Relaxed structures: Fm-3m NaBr(100) on F-43m InP(100)

2 cells of NaBr(100) on 2 of InP(100), with [010] along [001]; the film is strained by −0.1% and −0.1% in the plane and +0.3% along its normal. The learned potential PET-MAD placed the film on the substrate, for up to three pairs of terminations. DFT then relaxed up to 6 Å on each side of the interface, with the rest of the substrate held and the rest of the film rigid, and the same atoms of each slab alone.

The strained slab of Fm-3m NaBr(100) alone (14 Br and 14 Na atoms), relaxed in r2SCAN+rVV10:
28
Lattice="4.162 4.162 0 -4.162 4.162 0 0 0 32" pbc="T T F"
Br -0.002 2.075 7.081
Br -0.001 6.235 7.084
Na -2.076 4.163 7.212
Na 2.083 4.155 7.214
Na -0.014 2.077 10.066
Br -2.094 4.157 10.111
Br 2.073 4.155 10.107
Na -0.009 6.231 10.067
Br -0.012 2.078 13.048
Na -2.093 4.159 13.048
Na 2.069 4.159 13.048
Br -0.012 6.24 13.048
Na -0.012 2.078 16
Br -2.093 4.159 16
Br 2.069 4.159 16
Na -0.012 6.24 16
Br -0.012 2.078 18.953
Na -2.093 4.159 18.953
Na 2.069 4.159 18.953
Br -0.012 6.24 18.953
Na -0.003 2.08 21.925
Br -2.093 4.155 21.888
Br 2.069 4.155 21.888
Na -0.003 6.242 21.925
Na -2.09 4.155 24.789
Na 2.072 4.155 24.789
Br -0.01 2.072 24.919
Br -0.01 6.234 24.919

The interface (14 Br, 16 In, 14 Na and 16 P atoms), relaxed in r2SCAN+rVV10:
60
Lattice="4.162 4.162 0 -4.162 4.162 0 0 0 57.6" pbc="T T F"
P 0.004 6.188 6.557
In -1.606 6.25 8.38
In 1.603 6.253 8.39
P -2.086 4.17 9.791
P 2.081 4.167 9.788
In -0.003 0.025 11.286
In -0.002 4.137 11.282
P 0 2.081 12.751
P 0 6.243 12.751
In -2.081 2.081 14.222
In 2.081 2.081 14.222
P -2.081 4.162 15.694
P 2.081 4.162 15.694
In 0 0 17.165
In 0 4.162 17.165
P 0 2.081 18.637
P 0 6.243 18.637
In -2.081 2.081 20.108
In 2.081 2.081 20.108
P -2.081 4.162 21.58
P 2.081 4.162 21.58
In 0 0 23.051
In 0 4.162 23.051
P 0 2.081 24.523
P 0 6.243 24.523
In -2.067 6.243 26
In 2.068 6.243 25.99
P -2.099 4.155 27.479
P 2.065 4.169 27.479
In -0.023 0.467 28.907
In -0.023 3.696 28.904
P 0.098 2.083 30.722
Na -1.854 2.103 33.275
Br -4.025 4.068 33.272
Br 0.136 4.301 33.26
Na -2.041 6.266 33.294
Br -1.919 2.11 36.214
Na -4.028 4.163 36.222
Na 0.133 4.221 36.218
Br -1.975 6.273 36.219
Na -1.948 2.113 39.173
Br -4.029 4.194 39.173
Br 0.133 4.194 39.173
Na -1.948 6.275 39.173
Br -1.948 2.113 42.125
Na -4.029 4.194 42.125
Na 0.133 4.194 42.125
Br -1.948 6.275 42.125
Na -1.948 2.113 45.078
Br -4.029 4.194 45.078
Br 0.133 4.194 45.078
Na -1.948 6.275 45.078
Br -1.948 2.11 48.013
Br -1.948 6.272 48.013
Na -4.02 4.196 48.05
Na 0.142 4.196 48.05
Na -1.945 2.109 50.914
Na -1.945 6.271 50.914
Br -4.027 4.188 51.044
Br 0.135 4.188 51.044
